Relaxed structures from a DFT study of PF3 adsorbed on α-cristobalite SiO2(101) with 4.9 single silanols per nm²

They can include metastable forms and reference structures, such as a clean host or a free molecule. Learned potentials proposed many of the starting structures, and made any amorphous part.

A slab (F3H16O64PSi32), relaxed in r2SCAN+rVV10 with the first 40 atoms held:
116
Lattice="12.8567 0 0 -2.0524 12.6918 0 0 0 25" pbc="T T F"
H 7.08 2.814 5
H 3.353 5.987 5
H -0.375 9.16 5
H 8.755 12.333 5
H 1.73 0.184 5.474
H 10.859 3.357 5.474
H 7.132 6.53 5.474
H 3.405 9.703 5.474
O 5.86 1.102 6.332
O 2.133 4.275 6.332
O 11.262 7.448 6.332
O 7.535 10.621 6.332
Si 6.589 2.542 6.355
Si 2.862 5.715 6.355
Si -0.866 8.888 6.355
Si 8.264 12.061 6.355
Si 2.254 0.294 6.843
O 9.267 0.518 6.773
Si 11.383 3.467 6.843
O 5.539 3.691 6.773
Si 7.656 6.64 6.843
O 1.812 6.864 6.773
Si 3.929 9.813 6.843
O 10.941 10.037 6.773
O 0 2.816 6.898
O 9.129 5.989 6.898
O 5.402 9.162 6.898
O 1.675 12.335 6.898
Si 5.232 0.017 7.345
O 2.383 1.84 7.29
Si 1.505 3.19 7.345
O 11.512 5.013 7.29
Si 10.634 6.363 7.345
O 7.785 8.186 7.29
Si 6.907 9.536 7.345
O 4.058 11.358 7.29
O 7.806 2.577 7.414
O 4.078 5.75 7.414
O 0.351 8.923 7.414
O 9.48 12.096 7.414
Si 9.105 1.718 7.853
O 10.407 2.675 7.864
Si 5.376 4.891 7.852
O 6.68 5.845 7.864
Si 1.652 8.066 7.851
O 2.953 9.022 7.863
Si 10.78 11.238 7.854
O -0.775 12.194 7.863
O 5.255 0.659 8.823
O 1.524 3.835 8.823
O 10.636 6.994 8.833
O 6.927 10.181 8.821
O 8.919 1.137 9.349
O 5.164 4.314 9.345
O 1.471 7.491 9.35
O 10.597 10.669 9.355
O 0.059 2.173 10.228
O 5.487 8.51 10.242
O 1.745 11.69 10.239
Si 4.581 0.416 10.262
Si 0.849 3.586 10.261
O 9.187 5.352 10.284
Si 9.978 6.765 10.286
Si 6.256 9.936 10.262
O 3.561 1.623 10.594
O -0.168 4.792 10.603
O 8.979 7.984 10.638
O 5.23 11.138 10.593
Si 9.387 1.351 10.886
Si 5.651 4.514 10.877
Si 1.951 7.705 10.883
Si 11.073 10.886 10.89
O 10.861 0.745 11.141
O 7.116 3.881 11.09
O 3.421 7.099 11.137
O -0.315 10.273 11.144
O 9.503 2.917 11.255
O 5.787 6.078 11.252
O 2.06 9.271 11.26
O -1.664 12.454 11.261
O 5.739 0.437 11.392
Si 12.405 1.135 11.373
O 2.006 3.603 11.392
Si 8.649 4.282 11.385
O 11.152 6.778 11.402
Si 4.972 7.464 11.377
O 7.417 9.973 11.386
Si 1.232 10.65 11.379
Si 3.329 2.741 11.744
Si -0.374 5.925 11.742
Si 5.007 12.262 11.742
O 8.334 0.561 11.829
O 4.597 3.739 11.833
O 0.898 6.915 11.823
Si 8.741 9.125 11.767
O 10.018 10.113 11.842
O -0.222 1.833 12.83
O 5.207 8.139 12.841
O 1.465 11.334 12.841
O 8.78 4.915 12.872
H 0.681 1.781 13.172
O 2.977 2.015 13.159
O -0.672 5.218 13.184
H 6.111 8.089 13.183
O 8.36 8.47 13.203
H 2.373 11.295 13.173
O 4.654 11.54 13.159
H 3.36 1.146 13.323
H -0.362 4.313 13.305
H 9.662 4.988 13.252
H 5.062 10.688 13.341
H 8.931 7.801 13.594
F -0.831 8.071 14.046
F 10.206 6.746 14.777
P 11.627 7.234 15.316
F 11.079 8.433 16.176

A slab (F3H16O64PSi32), relaxed in r2SCAN+rVV10 with the first 40 atoms held:
116
Lattice="12.8567 0 0 -2.0524 12.6918 0 0 0 25" pbc="T T F"
H 7.08 2.814 5
H 3.353 5.987 5
H -0.375 9.16 5
H 8.755 12.333 5
H 1.73 0.184 5.474
H 10.859 3.357 5.474
H 7.132 6.53 5.474
H 3.405 9.703 5.474
O 5.86 1.102 6.332
O 2.133 4.275 6.332
O 11.262 7.448 6.332
O 7.535 10.621 6.332
Si 6.589 2.542 6.355
Si 2.862 5.715 6.355
Si -0.866 8.888 6.355
Si 8.264 12.061 6.355
Si 2.254 0.294 6.843
O 9.267 0.518 6.773
Si 11.383 3.467 6.843
O 5.539 3.691 6.773
Si 7.656 6.64 6.843
O 1.812 6.864 6.773
Si 3.929 9.813 6.843
O 10.941 10.037 6.773
O 0 2.816 6.898
O 9.129 5.989 6.898
O 5.402 9.162 6.898
O 1.675 12.335 6.898
Si 5.232 0.017 7.345
O 2.383 1.84 7.29
Si 1.505 3.19 7.345
O 11.512 5.013 7.29
Si 10.634 6.363 7.345
O 7.785 8.186 7.29
Si 6.907 9.536 7.345
O 4.058 11.358 7.29
O 7.806 2.577 7.414
O 4.078 5.75 7.414
O 0.351 8.923 7.414
O 9.48 12.096 7.414
Si 9.106 1.72 7.851
O 10.408 2.675 7.864
Si 5.378 4.891 7.853
O 6.679 5.848 7.863
Si 1.651 8.065 7.852
O 2.953 9.021 7.863
Si 10.781 11.237 7.851
O -0.776 12.195 7.864
O 5.25 0.668 8.818
O 1.52 3.834 8.824
O 10.651 7.01 8.822
O 6.904 10.175 8.829
O 5.191 4.301 9.345
O 1.461 7.486 9.348
O 10.596 10.65 9.344
O 8.927 1.145 9.351
O 9.185 5.362 10.239
O 1.746 11.704 10.244
Si 4.577 0.432 10.259
O 0.075 2.19 10.267
Si 0.856 3.61 10.271
Si 9.974 6.775 10.262
O 5.471 8.543 10.302
Si 6.252 9.96 10.289
O 3.558 1.64 10.589
O -0.159 4.82 10.606
O 8.957 7.984 10.595
O 5.248 11.176 10.635
Si 9.408 1.377 10.88
Si 5.669 4.524 10.878
Si 1.945 7.703 10.88
Si 11.082 10.867 10.875
O 10.874 0.762 11.147
O 7.139 3.912 11.131
O 3.407 7.076 11.125
O -0.303 10.263 11.125
O 9.529 2.944 11.241
O 5.791 6.092 11.225
O 2.077 9.272 11.238
O -1.66 12.437 11.228
O 5.741 0.467 11.381
Si 12.427 1.123 11.382
O 2.02 3.634 11.396
Si 8.681 4.311 11.373
O 11.135 6.799 11.389
Si 4.95 7.46 11.4
O 7.439 9.996 11.393
Si 1.243 10.645 11.372
Si 3.338 2.761 11.741
Si -0.394 5.949 11.747
Si 8.747 9.11 11.742
O 8.36 0.599 11.839
O 4.616 3.745 11.832
O 0.879 6.941 11.832
O 10.036 10.083 11.828
Si 5.015 12.319 11.764
O 8.904 4.985 12.839
O 1.466 11.313 12.841
O -0.193 1.75 12.869
O 5.132 8.059 12.894
H 0.727 1.753 13.171
O 2.972 2.039 13.155
H 9.802 4.924 13.192
O -0.752 5.249 13.173
H 6.035 8.129 13.227
O 8.401 8.411 13.171
H 2.355 11.229 13.21
O 4.649 11.683 13.211
H 3.409 1.205 13.36
H -0.264 4.462 13.431
H 8.794 7.552 13.359
H 5.345 11.269 13.729
P 8.571 12.273 14.267
F 9.962 1 14.401
F 7.253 11.42 14.551
F 9.161 12.187 15.722

A slab (F3H16O64PSi32), relaxed in r2SCAN+rVV10 with the first 40 atoms held:
116
Lattice="12.8567 0 0 -2.0524 12.6918 0 0 0 25" pbc="T T F"
H 7.08 2.814 5
H 3.353 5.987 5
H -0.375 9.16 5
H 8.755 12.333 5
H 1.73 0.184 5.474
H 10.859 3.357 5.474
H 7.132 6.53 5.474
H 3.405 9.703 5.474
O 5.86 1.102 6.332
O 2.133 4.275 6.332
O 11.262 7.448 6.332
O 7.535 10.621 6.332
Si 6.589 2.542 6.355
Si 2.862 5.715 6.355
Si -0.866 8.888 6.355
Si 8.264 12.061 6.355
Si 2.254 0.294 6.843
O 9.267 0.518 6.773
Si 11.383 3.467 6.843
O 5.539 3.691 6.773
Si 7.656 6.64 6.843
O 1.812 6.864 6.773
Si 3.929 9.813 6.843
O 10.941 10.037 6.773
O 0 2.816 6.898
O 9.129 5.989 6.898
O 5.402 9.162 6.898
O 1.675 12.335 6.898
Si 5.232 0.017 7.345
O 2.383 1.84 7.29
Si 1.505 3.19 7.345
O 11.512 5.013 7.29
Si 10.634 6.363 7.345
O 7.785 8.186 7.29
Si 6.907 9.536 7.345
O 4.058 11.358 7.29
O 7.806 2.577 7.414
O 4.078 5.75 7.414
O 0.351 8.923 7.414
O 9.48 12.096 7.414
Si 9.106 1.72 7.851
O 10.408 2.675 7.864
Si 5.378 4.891 7.852
O 6.679 5.848 7.863
Si 1.651 8.065 7.852
O 2.953 9.021 7.863
Si 10.78 11.237 7.851
O -0.776 12.195 7.864
O 5.25 0.667 8.819
O 1.521 3.835 8.824
O 10.651 7.011 8.822
O 6.905 10.175 8.829
O 5.191 4.301 9.345
O 1.461 7.486 9.348
O 10.595 10.65 9.344
O 8.928 1.146 9.351
O 9.186 5.363 10.24
O 1.745 11.705 10.246
Si 4.578 0.432 10.261
O 0.076 2.191 10.268
Si 0.857 3.611 10.271
Si 9.975 6.776 10.262
O 5.471 8.545 10.302
Si 6.253 9.961 10.289
O 3.56 1.641 10.592
O -0.158 4.821 10.606
O 8.958 7.985 10.597
O 5.249 11.178 10.633
Si 9.408 1.378 10.88
Si 5.67 4.525 10.877
Si 1.945 7.703 10.88
Si 11.082 10.867 10.874
O 10.875 0.762 11.146
O 7.14 3.912 11.13
O 3.408 7.076 11.125
O -0.303 10.261 11.124
O 9.53 2.944 11.24
O 5.792 6.094 11.223
O 2.077 9.272 11.237
O -1.659 12.437 11.227
O 5.741 0.466 11.383
Si 12.428 1.123 11.381
O 2.021 3.635 11.396
Si 8.681 4.311 11.373
O 11.136 6.8 11.389
Si 4.95 7.461 11.399
O 7.439 9.997 11.393
Si 1.242 10.645 11.373
Si 3.339 2.763 11.742
Si -0.393 5.949 11.748
Si 8.747 9.112 11.743
O 8.361 0.6 11.84
O 4.617 3.748 11.833
O 0.88 6.942 11.833
O 10.036 10.085 11.828
Si 5.017 12.319 11.764
O 8.902 4.984 12.84
O 1.463 11.309 12.843
O -0.193 1.748 12.869
O 5.133 8.059 12.894
H 0.728 1.753 13.171
O 2.974 2.044 13.158
H 9.8 4.924 13.194
O -0.752 5.25 13.174
H 6.037 8.128 13.226
O 8.401 8.414 13.173
H 2.35 11.222 13.216
O 4.653 11.68 13.21
H 3.415 1.214 13.368
H -0.263 4.465 13.435
H 8.793 7.556 13.363
H 5.349 11.263 13.726
P 8.575 12.297 14.265
F 9.976 1.03 14.39
F 7.254 11.457 14.566
F 9.175 12.221 15.717

A slab (F3H16O64PSi32), relaxed in r2SCAN+rVV10 with the first 40 atoms held:
116
Lattice="12.8567 0 0 -2.0524 12.6918 0 0 0 25" pbc="T T F"
H 7.08 2.814 5
H 3.353 5.987 5
H -0.375 9.16 5
H 8.755 12.333 5
H 1.73 0.184 5.474
H 10.859 3.357 5.474
H 7.132 6.53 5.474
H 3.405 9.703 5.474
O 5.86 1.102 6.332
O 2.133 4.275 6.332
O 11.262 7.448 6.332
O 7.535 10.621 6.332
Si 6.589 2.542 6.355
Si 2.862 5.715 6.355
Si -0.866 8.888 6.355
Si 8.264 12.061 6.355
Si 2.254 0.294 6.843
O 9.267 0.518 6.773
Si 11.383 3.467 6.843
O 5.539 3.691 6.773
Si 7.656 6.64 6.843
O 1.812 6.864 6.773
Si 3.929 9.813 6.843
O 10.941 10.037 6.773
O 0 2.816 6.898
O 9.129 5.989 6.898
O 5.402 9.162 6.898
O 1.675 12.335 6.898
Si 5.232 0.017 7.345
O 2.383 1.84 7.29
Si 1.505 3.19 7.345
O 11.512 5.013 7.29
Si 10.634 6.363 7.345
O 7.785 8.186 7.29
Si 6.907 9.536 7.345
O 4.058 11.358 7.29
O 7.806 2.577 7.414
O 4.078 5.75 7.414
O 0.351 8.923 7.414
O 9.48 12.096 7.414
Si 9.106 1.719 7.853
O 10.407 2.675 7.863
Si 5.378 4.891 7.852
O 6.679 5.848 7.864
Si 1.651 8.064 7.851
O 2.953 9.02 7.864
Si 10.779 11.238 7.853
O -0.775 12.193 7.863
O 5.248 0.66 8.823
O 1.522 3.834 8.823
O 10.651 7.008 8.823
O 6.92 10.181 8.824
O 5.19 4.307 9.347
O 1.461 7.48 9.346
O 8.921 1.146 9.352
O 10.585 10.666 9.352
O 9.177 5.372 10.249
Si 4.566 0.439 10.264
O 0.052 2.196 10.252
Si 0.845 3.608 10.265
Si 9.973 6.783 10.265
O 5.451 8.552 10.262
Si 6.245 9.964 10.268
O 1.709 11.727 10.25
O 3.564 1.663 10.586
O -0.163 4.828 10.59
O 8.966 8.002 10.591
O 5.239 11.182 10.595
Si 9.387 1.375 10.888
Si 5.658 4.536 10.881
Si 1.929 7.721 10.878
Si 11.056 10.888 10.887
O 7.127 3.929 11.146
O 3.398 7.112 11.147
O -0.334 10.274 11.139
O 10.854 0.764 11.154
O 9.509 2.945 11.243
O 5.779 6.109 11.22
O 2.049 9.293 11.212
O -1.679 12.457 11.247
O 5.724 0.459 11.395
Si 12.402 1.143 11.385
O 2.003 3.635 11.396
Si 8.673 4.318 11.38
O 11.134 6.802 11.393
Si 4.948 7.481 11.374
O 7.405 9.981 11.396
Si 1.212 10.662 11.375
Si 3.329 2.774 11.744
Si -0.396 5.944 11.743
Si 8.728 9.117 11.744
Si 5.001 12.3 11.748
O 8.322 0.607 11.835
O 4.598 3.772 11.835
O 0.875 6.944 11.835
O 9.998 10.114 11.838
O 8.9 4.987 12.848
O 1.441 11.318 12.846
O -0.218 1.813 12.85
O 5.183 8.11 12.862
H 0.686 1.763 13.19
O 2.978 2.048 13.158
H 9.8 4.937 13.196
O -0.735 5.228 13.164
H 6.094 8.083 13.188
O 8.365 8.393 13.157
H 2.319 11.198 13.231
O 4.654 11.589 13.169
H 3.407 1.209 13.354
H -0.322 4.38 13.357
H 8.801 7.561 13.366
H 5.138 10.796 13.418
F 2.468 8.348 14.085
P 2.931 6.91 14.546
F 1.702 6.609 15.487
F 3.932 7.375 15.67
